Relaxed crystal structures

AgCd2GaS4 (Pmn21), relaxed in r2SCANh:
{"group": "Pmn2_1", "cell": {"a": 8.176, "b": 6.922, "c": 6.622}, "sites": [["Ag", "2a", 0, 0.1596, 0], ["Cd", "4b", 0.2472, 0.3238, 0.4964], ["Ga", "2a", 0, 0.8224, 0.4999], ["S", "2a", 0, 0.1334, 0.6132], ["S", "2a", 0, 0.8191, 0.1561], ["S", "4b", 0.2316, 0.6745, 0.613]]}

Ag8Cd15Ga8GeS32 (P1), relaxed in r2SCANh:
{"group": "P1", "cell": {"a": 12.591, "b": 12.497, "c": 12.635, "alpha": 116.35, "beta": 99.32, "gamma": 112.84}, "sites": [["Ag", "1a", 0.4202, 0.4197, 0.9995], ["Ag", "1a", 0.3182, 0.8199, 0.9947], ["Ag", "1a", 0.9195, 0.4238, 0.5084], ["Ag", "1a", 0.8299, 0.8265, 0.4932], ["Ag", "1a", 0.9118, 0.9179, 0.9992], ["Ag", "1a", 0.824, 0.3177, 1.0034], ["Ag", "1a", 0.4146, 0.9144, 0.4954], ["Ag", "1a", 0.3259, 0.328, 0.5048], ["Ge", "1a", 0.714, 0.0718, 0.1341], ["Cd", "1a", 0.5269, 0.1584, 0.377], ["Cd", "1a", 0.4628, 0.0789, 0.8743], ["Cd", "1a", 0.2842, 0.1553, 0.1235], ["Cd", "1a", 0.2141, 0.0835, 0.6288], ["Cd", "1a", 0.0324, 0.1579, 0.8732], ["Cd", "1a", 0.9609, 0.0886, 0.3727], ["Cd", "1a", 0.7863, 0.1562, 0.6226], ["Cd", "1a", 0.2128, 0.5842, 0.1246], ["Cd", "1a", 0.0343, 0.6573, 0.3721], ["Cd", "1a", 0.9549, 0.5819, 0.8748], ["Cd", "1a", 0.7837, 0.6566, 0.1245], ["Cd", "1a", 0.7125, 0.5851, 0.6279], ["Cd", "1a", 0.5308, 0.6559, 0.8694], ["Cd", "1a", 0.4638, 0.5789, 0.3672], ["Cd", "1a", 0.2863, 0.6555, 0.6218], ["Ga", "1a", 0.0855, 0.8363, 0.7502], ["Ga", "1a", 0.6604, 0.4024, 0.252], ["Ga", "1a", 0.5818, 0.8365, 0.2492], ["Ga", "1a", 0.158, 0.408, 0.751], ["Ga", "1a", 0.5862, 0.3339, 0.7525], ["Ga", "1a", 0.1554, 0.9089, 0.2504], ["Ga", "1a", 0.0933, 0.342, 0.254], ["Ga", "1a", 0.6571, 0.9038, 0.7408], ["S", "1a", 0.4323, 0.2346, 0.8098], ["S", "1a", 0.312, 0.6192, 0.8047], ["S", "1a", 0.0896, 0.6681, 0.5793], ["S", "1a", 0.6588, 0.2188, 0.0842], ["S", "1a", 0.5281, 0.9629, 0.1913], ["S", "1a", 0.6947, 0.8856, 0.9117], ["S", "1a", 0.275, 0.9665, 0.9211], ["S", "1a", 0.468, 0.8892, 0.6866], ["S", "1a", 0.9446, 0.256, 0.3203], ["S", "1a", 0.8125, 0.6128, 0.3024], ["S", "1a", 0.5872, 0.6688, 0.0778], ["S", "1a", 0.1559, 0.2336, 0.5799], ["S", "1a", 0.0423, 0.9666, 0.6899], ["S", "1a", 0.1988, 0.8917, 0.4226], ["S", "1a", 0.7741, 0.9674, 0.4176], ["S", "1a", 0.9652, 0.8911, 0.1904], ["S", "1a", 0.931, 0.7384, 0.8083], ["S", "1a", 0.8128, 0.1189, 0.8041], ["S", "1a", 0.5873, 0.1642, 0.5801], ["S", "1a", 0.1529, 0.7345, 0.0788], ["S", "1a", 0.0457, 0.4678, 0.1901], ["S", "1a", 0.2015, 0.3908, 0.9233], ["S", "1a", 0.7739, 0.462, 0.9252], ["S", "1a", 0.9686, 0.3922, 0.6947], ["S", "1a", 0.4299, 0.7337, 0.3058], ["S", "1a", 0.3092, 0.1217, 0.3075], ["S", "1a", 0.0871, 0.166, 0.0794], ["S", "1a", 0.6609, 0.7338, 0.5716], ["S", "1a", 0.5445, 0.4649, 0.6915], ["S", "1a", 0.6997, 0.389, 0.4262], ["S", "1a", 0.2838, 0.4698, 0.4225], ["S", "1a", 0.4713, 0.3844, 0.1858]]}

Ag8Cd16Ga7AsS32 (Cm), relaxed in r2SCANh:
{"group": "Cm", "cell": {"a": 19.091, "b": 16.486, "c": 13.218, "beta": 133.54}, "sites": [["Ag", "2a", 0, 0, 0], ["Ag", "2a", 0.0002, 0, 0.5022], ["Ag", "2a", 0.4973, 0, 0.9949], ["Ag", "2a", 0.5027, 0, 0.5033], ["Ag", "4b", 0.1534, 0.239, 0.4009], ["Ag", "4b", 0.1644, 0.2508, 0.9162], ["Cd", "4b", 0.241, 0.1268, 0.7408], ["Cd", "4b", 0.2423, 0.1259, 0.2417], ["Cd", "4b", 0.2432, 0.3702, 0.7409], ["Cd", "4b", 0.2425, 0.3734, 0.2419], ["Cd", "4b", 0.4152, 0.125, 0.163], ["Cd", "4b", 0.4184, 0.373, 0.6693], ["Cd", "4b", 0.4187, 0.1239, 0.6671], ["Cd", "4b", 0.4188, 0.3774, 0.1673], ["Ga", "2a", 0.1659, 0, 0.9167], ["Ga", "2a", 0.1692, 0, 0.4202], ["Ga", "2a", 0.6696, 0, 0.9173], ["Ga", "4b", 0.4905, 0.2504, 0.4915], ["Ga", "4b", 0.4919, 0.2497, 0.9915], ["As", "2a", 0.6742, 0, 0.4317], ["S", "2a", 0.0092, 0, 0.8149], ["S", "2a", 0.0133, 0, 0.3212], ["S", "2a", 0.1702, 0, 0.2487], ["S", "2a", 0.1707, 0, 0.7493], ["S", "2a", 0.5083, 0, 0.3139], ["S", "2a", 0.5137, 0, 0.8181], ["S", "2a", 0.6673, 0, 0.2461], ["S", "2a", 0.6747, 0, 0.7494], ["S", "4b", 0.1455, 0.249, 0.7042], ["S", "4b", 0.1475, 0.2499, 0.2031], ["S", "4b", 0.2403, 0.1149, 0.0477], ["S", "4b", 0.2431, 0.3856, 0.05], ["S", "4b", 0.2438, 0.1135, 0.5519], ["S", "4b", 0.2442, 0.3642, 0.5516], ["S", "4b", 0.4174, 0.1344, 0.9736], ["S", "4b", 0.4173, 0.366, 0.4748], ["S", "4b", 0.418, 0.134, 0.4742], ["S", "4b", 0.4187, 0.3651, 0.9754], ["S", "4b", 0.4859, 0.2501, 0.3146], ["S", "4b", 0.4933, 0.2478, 0.8212]]}

TlAg7Cd16Ga8S32 (Cm), relaxed in r2SCANh:
{"group": "Cm", "cell": {"a": 19.072, "b": 16.577, "c": 13.262, "beta": 133.61}, "sites": [["Tl", "2a", 0, 0, 0], ["Ag", "2a", 0.0253, 0, 0.5406], ["Ag", "2a", 0.5275, 0, 0.5366], ["Ag", "2a", 0.5376, 0, 0.0592], ["Ag", "4b", 0.1841, 0.2504, 0.4439], ["Ag", "4b", 0.1856, 0.2505, 0.9476], ["Cd", "4b", 0.2615, 0.3703, 0.776], ["Cd", "4b", 0.2661, 0.3732, 0.2778], ["Cd", "4b", 0.268, 0.1274, 0.2845], ["Cd", "4b", 0.27, 0.1267, 0.7831], ["Cd", "4b", 0.4417, 0.1244, 0.2061], ["Cd", "4b", 0.4415, 0.3734, 0.6961], ["Cd", "4b", 0.4443, 0.1227, 0.7095], ["Cd", "4b", 0.4438, 0.3746, 0.2095], ["Ga", "2a", 0.196, 0, 0.4638], ["Ga", "2a", 0.1959, 0, 0.9582], ["Ga", "2a", 0.6943, 0, 0.4573], ["Ga", "2a", 0.6942, 0, 0.954], ["Ga", "4b", 0.0155, 0.2594, 0.0256], ["Ga", "4b", 0.0164, 0.2499, 0.5274], ["S", "2a", 0.0371, 0, 0.7484], ["S", "2a", 0.0391, 0, 0.258], ["S", "2a", 0.1977, 0, 0.6369], ["S", "2a", 0.2056, 0, 0.1394], ["S", "2a", 0.5372, 0, 0.2492], ["S", "2a", 0.5389, 0, 0.7422], ["S", "2a", 0.7015, 0, 0.1328], ["S", "2a", 0.7018, 0, 0.6367], ["S", "4b", 0.0129, 0.251, 0.1952], ["S", "4b", 0.0158, 0.2527, 0.6982], ["S", "4b", 0.1716, 0.2472, 0.6249], ["S", "4b", 0.1727, 0.2499, 0.1284], ["S", "4b", 0.2648, 0.3848, 0.4679], ["S", "4b", 0.2665, 0.116, 0.9718], ["S", "4b", 0.2678, 0.1152, 0.476], ["S", "4b", 0.2687, 0.3846, 0.9734], ["S", "4b", 0.4266, 0.3385, 0.8666], ["S", "4b", 0.4433, 0.3657, 0.4009], ["S", "4b", 0.4439, 0.1347, 0.3998], ["S", "4b", 0.4471, 0.1236, 0.9044]]}

Ag7Cd16InGa8S32 (Cm), relaxed in r2SCANh:
{"group": "Cm", "cell": {"a": 18.967, "b": 16.591, "c": 13.251, "beta": 133.49}, "sites": [["Ag", "2a", 0, 0, 0], ["Ag", "2a", 0.0138, 0, 0.5233], ["Ag", "2a", 0.4999, 0, 0.0011], ["Ag", "4b", 0.1593, 0.2501, 0.9088], ["Ag", "4b", 0.1607, 0.2483, 0.412], ["Cd", "4b", 0.2382, 0.3755, 0.7431], ["Cd", "4b", 0.2412, 0.128, 0.2424], ["Cd", "4b", 0.2431, 0.1264, 0.7444], ["Cd", "4b", 0.2431, 0.3727, 0.2493], ["Cd", "4b", 0.4164, 0.376, 0.6702], ["Cd", "4b", 0.4169, 0.1268, 0.1597], ["Cd", "4b", 0.42, 0.1251, 0.6735], ["Cd", "4b", 0.4197, 0.3773, 0.1752], ["In", "2a", 0.4539, 0, 0.4552], ["Ga", "2a", 0.169, 0, 0.9213], ["Ga", "2a", 0.1708, 0, 0.4191], ["Ga", "2a", 0.6653, 0, 0.4209], ["Ga", "2a", 0.6734, 0, 0.9321], ["Ga", "4b", 0.4915, 0.2518, 0.9914], ["Ga", "4b", 0.4923, 0.2614, 0.4915], ["S", "2a", 0.0121, 0, 0.7124], ["S", "2a", 0.0147, 0, 0.2085], ["S", "2a", 0.174, 0, 0.0981], ["S", "2a", 0.1786, 0, 0.5987], ["S", "2a", 0.5098, 0, 0.2065], ["S", "2a", 0.5173, 0, 0.7237], ["S", "2a", 0.6588, 0, 0.588], ["S", "2a", 0.6747, 0, 0.1046], ["S", "4b", 0.1481, 0.2513, 0.0914], ["S", "4b", 0.1498, 0.249, 0.5949], ["S", "4b", 0.2399, 0.1153, 0.9325], ["S", "4b", 0.2397, 0.3851, 0.4385], ["S", "4b", 0.2437, 0.385, 0.941], ["S", "4b", 0.2449, 0.1155, 0.4375], ["S", "4b", 0.4083, 0.1612, 0.3368], ["S", "4b", 0.4162, 0.3664, 0.8615], ["S", "4b", 0.4204, 0.1355, 0.8659], ["S", "4b", 0.4209, 0.377, 0.3686], ["S", "4b", 0.4883, 0.2518, 0.6598], ["S", "4b", 0.4911, 0.2533, 0.1624]]}

Ag7Cd16Ga9S32 (Cm), no spin, relaxed in r2SCANh:
{"group": "Cm", "cell": {"a": 18.974, "b": 16.573, "c": 13.221, "beta": 133.53}, "sites": [["Ag", "2a", 0, 0, 0], ["Ag", "2a", 0.0087, 0, 0.5175], ["Ag", "2a", 0.4974, 0, 0.0009], ["Ag", "4b", 0.1585, 0.25, 0.9095], ["Ag", "4b", 0.1595, 0.2483, 0.411], ["Cd", "4b", 0.2367, 0.3745, 0.7418], ["Cd", "4b", 0.2412, 0.1279, 0.2439], ["Cd", "4b", 0.2433, 0.1259, 0.7455], ["Cd", "4b", 0.2403, 0.3738, 0.2466], ["Cd", "4b", 0.4153, 0.3766, 0.6705], ["Cd", "4b", 0.4157, 0.1267, 0.1645], ["Cd", "4b", 0.4197, 0.1243, 0.6717], ["Cd", "4b", 0.4183, 0.3775, 0.1731], ["Ga", "2a", 0.4664, 0, 0.4627], ["Ga", "2a", 0.1685, 0, 0.9215], ["Ga", "2a", 0.1696, 0, 0.4198], ["Ga", "2a", 0.6635, 0, 0.4198], ["Ga", "2a", 0.6702, 0, 0.926], ["Ga", "4b", 0.4902, 0.2514, 0.991], ["Ga", "4b", 0.4912, 0.2607, 0.4921], ["S", "2a", 0.0114, 0, 0.7118], ["S", "2a", 0.0136, 0, 0.2079], ["S", "2a", 0.1742, 0, 0.0993], ["S", "2a", 0.1753, 0, 0.5976], ["S", "2a", 0.5079, 0, 0.2062], ["S", "2a", 0.5152, 0, 0.7116], ["S", "2a", 0.6571, 0, 0.5875], ["S", "2a", 0.6703, 0, 0.0981], ["S", "4b", 0.1472, 0.2507, 0.0921], ["S", "4b", 0.1485, 0.2481, 0.5941], ["S", "4b", 0.2397, 0.1154, 0.9339], ["S", "4b", 0.2384, 0.3853, 0.4379], ["S", "4b", 0.2419, 0.3847, 0.9393], ["S", "4b", 0.2436, 0.1153, 0.4379], ["S", "4b", 0.4125, 0.1538, 0.3496], ["S", "4b", 0.4149, 0.3664, 0.8618], ["S", "4b", 0.4198, 0.1351, 0.8643], ["S", "4b", 0.4179, 0.3752, 0.3653], ["S", "4b", 0.4874, 0.2524, 0.6608], ["S", "4b", 0.489, 0.2522, 0.1619]]}

KAg7Cd16Ga8S32 (Cm), no spin, relaxed in r2SCANh:
{"group": "Cm", "cell": {"a": 19.129, "b": 16.539, "c": 13.25, "beta": 133.62}, "sites": [["K", "2a", 0.0214, 0, 0.0088], ["Ag", "2a", 0.0253, 0, 0.5468], ["Ag", "2a", 0.5274, 0, 0.535], ["Ag", "2a", 0.5343, 0, 0.0549], ["Ag", "4b", 0.184, 0.2508, 0.443], ["Ag", "4b", 0.1862, 0.2495, 0.9486], ["Cd", "4b", 0.2605, 0.37, 0.7763], ["Cd", "4b", 0.2661, 0.3731, 0.2772], ["Cd", "4b", 0.2708, 0.1297, 0.288], ["Cd", "4b", 0.2705, 0.126, 0.7805], ["Cd", "4b", 0.4413, 0.1243, 0.2061], ["Cd", "4b", 0.4404, 0.3722, 0.6978], ["Cd", "4b", 0.4446, 0.1225, 0.708], ["Cd", "4b", 0.4443, 0.3758, 0.2098], ["Ga", "2a", 0.1934, 0, 0.4593], ["Ga", "2a", 0.2001, 0, 0.9605], ["Ga", "2a", 0.6941, 0, 0.457], ["Ga", "2a", 0.6939, 0, 0.9545], ["Ga", "4b", 0.0145, 0.2572, 0.0254], ["Ga", "4b", 0.0174, 0.2484, 0.5285], ["S", "2a", 0.0384, 0, 0.7564], ["S", "2a", 0.0382, 0, 0.2508], ["S", "2a", 0.1946, 0, 0.6323], ["S", "2a", 0.2274, 0, 0.1559], ["S", "2a", 0.5372, 0, 0.2488], ["S", "2a", 0.5392, 0, 0.7416], ["S", "2a", 0.6991, 0, 0.1314], ["S", "2a", 0.7014, 0, 0.6364], ["S", "4b", 0.0129, 0.2508, 0.196], ["S", "4b", 0.0164, 0.252, 0.6993], ["S", "4b", 0.1718, 0.2469, 0.6246], ["S", "4b", 0.1716, 0.2495, 0.1276], ["S", "4b", 0.2652, 0.3849, 0.4682], ["S", "4b", 0.2677, 0.1167, 0.9696], ["S", "4b", 0.2677, 0.1153, 0.4762], ["S", "4b", 0.2683, 0.3844, 0.9746], ["S", "4b", 0.4283, 0.345, 0.8738], ["S", "4b", 0.4432, 0.367, 0.4011], ["S", "4b", 0.4457, 0.1362, 0.4018], ["S", "4b", 0.4469, 0.1258, 0.9026]]}

Ag8Cd15Ga8SnS32 (P1), relaxed in r2SCANh:
{"group": "P1", "cell": {"a": 12.601, "b": 12.486, "c": 12.665, "alpha": 116.31, "beta": 99.47, "gamma": 112.63}, "sites": [["Ag", "1a", 0.4202, 0.4197, 0.9995], ["Ag", "1a", 0.3119, 0.8146, 0.9919], ["Ag", "1a", 0.9169, 0.4278, 0.5146], ["Ag", "1a", 0.8323, 0.8282, 0.4925], ["Ag", "1a", 0.914, 0.9158, 1.0004], ["Ag", "1a", 0.8238, 0.3163, 1.0039], ["Ag", "1a", 0.4131, 0.9119, 0.4963], ["Ag", "1a", 0.3234, 0.3266, 0.5064], ["Sn", "1a", 0.7194, 0.0605, 0.1411], ["Cd", "1a", 0.5238, 0.1588, 0.381], ["Cd", "1a", 0.4644, 0.0782, 0.877], ["Cd", "1a", 0.2831, 0.1532, 0.1236], ["Cd", "1a", 0.2147, 0.0814, 0.631], ["Cd", "1a", 0.0322, 0.1576, 0.8751], ["Cd", "1a", 0.9632, 0.0894, 0.3761], ["Cd", "1a", 0.7857, 0.1542, 0.6232], ["Cd", "1a", 0.2124, 0.5837, 0.1262], ["Cd", "1a", 0.0333, 0.6556, 0.3722], ["Cd", "1a", 0.953, 0.5798, 0.8758], ["Cd", "1a", 0.7814, 0.6553, 0.1254], ["Cd", "1a", 0.7118, 0.5852, 0.6295], ["Cd", "1a", 0.5273, 0.6502, 0.8669], ["Cd", "1a", 0.4659, 0.5751, 0.366], ["Cd", "1a", 0.2858, 0.6537, 0.6214], ["Ga", "1a", 0.0855, 0.8355, 0.7507], ["Ga", "1a", 0.6599, 0.3995, 0.2516], ["Ga", "1a", 0.5776, 0.8339, 0.2508], ["Ga", "1a", 0.157, 0.4066, 0.7525], ["Ga", "1a", 0.5855, 0.3315, 0.7535], ["Ga", "1a", 0.1537, 0.9076, 0.2514], ["Ga", "1a", 0.0974, 0.3443, 0.2575], ["Ga", "1a", 0.6561, 0.9, 0.7369], ["S", "1a", 0.4326, 0.2332, 0.8115], ["S", "1a", 0.31, 0.6169, 0.8043], ["S", "1a", 0.0899, 0.6681, 0.58], ["S", "1a", 0.6603, 0.2175, 0.0856], ["S", "1a", 0.5155, 0.9563, 0.1944], ["S", "1a", 0.6939, 0.8735, 0.9016], ["S", "1a", 0.2747, 0.9656, 0.9214], ["S", "1a", 0.4678, 0.8878, 0.6877], ["S", "1a", 0.958, 0.2687, 0.3355], ["S", "1a", 0.8114, 0.6106, 0.3025], ["S", "1a", 0.5857, 0.6693, 0.0786], ["S", "1a", 0.1565, 0.2324, 0.5833], ["S", "1a", 0.042, 0.9666, 0.6914], ["S", "1a", 0.1977, 0.8902, 0.4233], ["S", "1a", 0.7725, 0.9672, 0.4165], ["S", "1a", 0.9633, 0.89, 0.1921], ["S", "1a", 0.9312, 0.7364, 0.8078], ["S", "1a", 0.8119, 0.1167, 0.8043], ["S", "1a", 0.5862, 0.1616, 0.5817], ["S", "1a", 0.1498, 0.7323, 0.0799], ["S", "1a", 0.0457, 0.4666, 0.191], ["S", "1a", 0.2009, 0.3903, 0.9251], ["S", "1a", 0.7727, 0.4611, 0.9265], ["S", "1a", 0.9674, 0.3905, 0.6965], ["S", "1a", 0.4282, 0.73, 0.3076], ["S", "1a", 0.3058, 0.1205, 0.3081], ["S", "1a", 0.0863, 0.1652, 0.0812], ["S", "1a", 0.6631, 0.7328, 0.5687], ["S", "1a", 0.5434, 0.4612, 0.6905], ["S", "1a", 0.697, 0.3867, 0.4265], ["S", "1a", 0.2881, 0.4711, 0.4243], ["S", "1a", 0.4705, 0.3805, 0.1836]]}

Ag8Cd15Ga8SnS32 (P1), relaxed in HSEsol:
{"group": "P1", "cell": {"a": 12.49, "b": 12.374, "c": 12.548, "alpha": 116.27, "beta": 99.64, "gamma": 112.51}, "sites": [["Ag", "1a", 0.4202, 0.4197, 0.9995], ["Ag", "1a", 0.3111, 0.8143, 0.9916], ["Ag", "1a", 0.9175, 0.4273, 0.5131], ["Ag", "1a", 0.8306, 0.8266, 0.4922], ["Ag", "1a", 0.915, 0.9164, 1.0002], ["Ag", "1a", 0.8228, 0.3156, 1.0035], ["Ag", "1a", 0.4135, 0.9123, 0.4964], ["Ag", "1a", 0.323, 0.3258, 0.5057], ["Sn", "1a", 0.7181, 0.0593, 0.1408], ["Cd", "1a", 0.5242, 0.1595, 0.381], ["Cd", "1a", 0.4637, 0.0781, 0.8771], ["Cd", "1a", 0.2835, 0.1539, 0.1234], ["Cd", "1a", 0.2138, 0.0811, 0.6305], ["Cd", "1a", 0.0323, 0.1577, 0.8744], ["Cd", "1a", 0.962, 0.0881, 0.3758], ["Cd", "1a", 0.7856, 0.1549, 0.623], ["Cd", "1a", 0.2113, 0.5828, 0.1257], ["Cd", "1a", 0.0335, 0.656, 0.3719], ["Cd", "1a", 0.9521, 0.579, 0.8754], ["Cd", "1a", 0.7816, 0.6557, 0.1251], ["Cd", "1a", 0.711, 0.5843, 0.629], ["Cd", "1a", 0.5278, 0.651, 0.867], ["Cd", "1a", 0.4645, 0.5748, 0.3663], ["Cd", "1a", 0.2858, 0.6543, 0.6216], ["Ga", "1a", 0.0846, 0.8351, 0.7504], ["Ga", "1a", 0.6601, 0.4002, 0.2514], ["Ga", "1a", 0.5768, 0.8334, 0.2508], ["Ga", "1a", 0.1571, 0.4071, 0.7523], ["Ga", "1a", 0.5847, 0.3313, 0.7535], ["Ga", "1a", 0.154, 0.9079, 0.2512], ["Ga", "1a", 0.0965, 0.3436, 0.2569], ["Ga", "1a", 0.6562, 0.9007, 0.7368], ["S", "1a", 0.4313, 0.2333, 0.8121], ["S", "1a", 0.3106, 0.6186, 0.8052], ["S", "1a", 0.0886, 0.6663, 0.5789], ["S", "1a", 0.6607, 0.2178, 0.0847], ["S", "1a", 0.5135, 0.9559, 0.1939], ["S", "1a", 0.6953, 0.8737, 0.9023], ["S", "1a", 0.2751, 0.9655, 0.922], ["S", "1a", 0.4667, 0.888, 0.6871], ["S", "1a", 0.9561, 0.267, 0.3345], ["S", "1a", 0.812, 0.6126, 0.3032], ["S", "1a", 0.5847, 0.6677, 0.0778], ["S", "1a", 0.157, 0.2326, 0.582], ["S", "1a", 0.0407, 0.9663, 0.6899], ["S", "1a", 0.1986, 0.8903, 0.4241], ["S", "1a", 0.7729, 0.9669, 0.4175], ["S", "1a", 0.9624, 0.89, 0.1909], ["S", "1a", 0.93, 0.7363, 0.8084], ["S", "1a", 0.8124, 0.1184, 0.805], ["S", "1a", 0.5851, 0.1602, 0.5809], ["S", "1a", 0.1501, 0.732, 0.0787], ["S", "1a", 0.0441, 0.4662, 0.1898], ["S", "1a", 0.2015, 0.3902, 0.9256], ["S", "1a", 0.7732, 0.461, 0.9273], ["S", "1a", 0.9663, 0.3906, 0.6951], ["S", "1a", 0.4268, 0.73, 0.3083], ["S", "1a", 0.3064, 0.1219, 0.3085], ["S", "1a", 0.0855, 0.1638, 0.0798], ["S", "1a", 0.663, 0.7324, 0.5679], ["S", "1a", 0.5422, 0.4614, 0.6896], ["S", "1a", 0.698, 0.3869, 0.4272], ["S", "1a", 0.2879, 0.4707, 0.4253], ["S", "1a", 0.4695, 0.3812, 0.1833]]}

Ag8BiCd16Ga7S32 (Cm), relaxed in r2SCANh:
{"group": "Cm", "cell": {"a": 19.254, "b": 16.429, "c": 13.294, "beta": 133.6}, "sites": [["Ag", "2a", 0, 0, 0], ["Ag", "2a", 0.0005, 0, 0.4945], ["Ag", "2a", 0.4918, 0, 0.484], ["Ag", "2a", 0.4968, 0, 0.001], ["Ag", "4b", 0.1532, 0.2446, 0.8985], ["Ag", "4b", 0.1583, 0.2522, 0.4035], ["Bi", "2a", 0.663, 0, 0.913], ["Cd", "4b", 0.2392, 0.1265, 0.2344], ["Cd", "4b", 0.2392, 0.1266, 0.7367], ["Cd", "4b", 0.2435, 0.3714, 0.7299], ["Cd", "4b", 0.2453, 0.3699, 0.247], ["Cd", "4b", 0.4034, 0.1269, 0.6487], ["Cd", "4b", 0.4154, 0.1235, 0.1611], ["Cd", "4b", 0.4214, 0.3712, 0.1663], ["Cd", "4b", 0.4211, 0.3772, 0.6662], ["Ga", "2a", 0.1627, 0, 0.4108], ["Ga", "2a", 0.1679, 0, 0.9158], ["Ga", "2a", 0.6682, 0, 0.4106], ["Ga", "4b", 0.4886, 0.25, 0.9852], ["Ga", "4b", 0.4911, 0.2485, 0.4888], ["S", "2a", 0.0069, 0, 0.308], ["S", "2a", 0.0138, 0, 0.8199], ["S", "2a", 0.1685, 0, 0.7448], ["S", "2a", 0.1698, 0, 0.2463], ["S", "2a", 0.4808, 0, 0.7936], ["S", "2a", 0.513, 0, 0.3115], ["S", "2a", 0.6675, 0, 0.7182], ["S", "2a", 0.6703, 0, 0.2401], ["S", "4b", 0.1431, 0.2488, 0.1967], ["S", "4b", 0.1461, 0.2521, 0.6995], ["S", "4b", 0.2312, 0.117, 0.5375], ["S", "4b", 0.2414, 0.1146, 0.0457], ["S", "4b", 0.2443, 0.3845, 0.54], ["S", "4b", 0.2515, 0.3645, 0.0631], ["S", "4b", 0.4139, 0.1344, 0.4681], ["S", "4b", 0.4137, 0.1358, 0.9684], ["S", "4b", 0.4155, 0.3658, 0.9683], ["S", "4b", 0.4207, 0.3654, 0.4751], ["S", "4b", 0.4855, 0.2487, 0.8103], ["S", "4b", 0.492, 0.246, 0.3185]]}

Ag8PbCd15Ga8S32 (P1), relaxed in r2SCANh:
{"group": "P1", "cell": {"a": 12.634, "b": 12.601, "c": 12.639, "alpha": 116.42, "beta": 99, "gamma": 113.27}, "sites": [["Ag", "1a", 0.4202, 0.4197, 0.9995], ["Ag", "1a", 0.3194, 0.8188, 0.9976], ["Ag", "1a", 0.9167, 0.4265, 0.5111], ["Ag", "1a", 0.8362, 0.8331, 0.5], ["Ag", "1a", 0.9226, 0.9162, 1.0028], ["Ag", "1a", 0.8297, 0.3227, 1.0017], ["Ag", "1a", 0.4178, 0.9148, 0.5022], ["Ag", "1a", 0.3231, 0.3226, 0.5023], ["Pb", "1a", 0.7195, 0.0777, 0.1292], ["Cd", "1a", 0.5307, 0.1599, 0.3797], ["Cd", "1a", 0.4582, 0.0793, 0.8717], ["Cd", "1a", 0.2863, 0.1558, 0.1258], ["Cd", "1a", 0.2136, 0.0804, 0.6282], ["Cd", "1a", 0.0353, 0.1582, 0.8775], ["Cd", "1a", 0.9639, 0.0834, 0.3777], ["Cd", "1a", 0.7875, 0.155, 0.6269], ["Cd", "1a", 0.2115, 0.5821, 0.1277], ["Cd", "1a", 0.0342, 0.6559, 0.373], ["Cd", "1a", 0.9569, 0.5803, 0.8745], ["Cd", "1a", 0.7843, 0.6556, 0.1254], ["Cd", "1a", 0.7116, 0.5848, 0.6283], ["Cd", "1a", 0.5267, 0.6449, 0.8658], ["Cd", "1a", 0.4633, 0.5803, 0.3705], ["Cd", "1a", 0.2876, 0.656, 0.6257], ["Ga", "1a", 0.0874, 0.8349, 0.7521], ["Ga", "1a", 0.6587, 0.4104, 0.2522], ["Ga", "1a", 0.5813, 0.8328, 0.2525], ["Ga", "1a", 0.1578, 0.4065, 0.7531], ["Ga", "1a", 0.5867, 0.3318, 0.7519], ["Ga", "1a", 0.1581, 0.9071, 0.2523], ["Ga", "1a", 0.0968, 0.3416, 0.2606], ["Ga", "1a", 0.6595, 0.8994, 0.742], ["S", "1a", 0.431, 0.2351, 0.8089], ["S", "1a", 0.3124, 0.6175, 0.8072], ["S", "1a", 0.0921, 0.6686, 0.581], ["S", "1a", 0.6556, 0.2394, 0.0779], ["S", "1a", 0.5266, 0.9579, 0.1967], ["S", "1a", 0.6996, 0.8631, 0.8991], ["S", "1a", 0.2759, 0.9645, 0.924], ["S", "1a", 0.4721, 0.8892, 0.6931], ["S", "1a", 0.9576, 0.2603, 0.3377], ["S", "1a", 0.8162, 0.6207, 0.3081], ["S", "1a", 0.5891, 0.6691, 0.0801], ["S", "1a", 0.1582, 0.2327, 0.5847], ["S", "1a", 0.046, 0.9673, 0.6956], ["S", "1a", 0.2013, 0.8901, 0.4244], ["S", "1a", 0.774, 0.9663, 0.421], ["S", "1a", 0.9687, 0.8901, 0.1938], ["S", "1a", 0.9316, 0.7334, 0.8066], ["S", "1a", 0.8149, 0.1164, 0.8077], ["S", "1a", 0.5893, 0.1628, 0.5816], ["S", "1a", 0.1526, 0.7309, 0.0805], ["S", "1a", 0.0458, 0.4639, 0.1947], ["S", "1a", 0.2014, 0.3912, 0.9262], ["S", "1a", 0.7747, 0.4635, 0.925], ["S", "1a", 0.9688, 0.3897, 0.695], ["S", "1a", 0.4284, 0.7323, 0.3093], ["S", "1a", 0.3115, 0.1192, 0.308], ["S", "1a", 0.0892, 0.1666, 0.084], ["S", "1a", 0.6627, 0.7327, 0.5702], ["S", "1a", 0.5429, 0.458, 0.6878], ["S", "1a", 0.6985, 0.3898, 0.423], ["S", "1a", 0.287, 0.4708, 0.4285], ["S", "1a", 0.4682, 0.388, 0.1881]]}
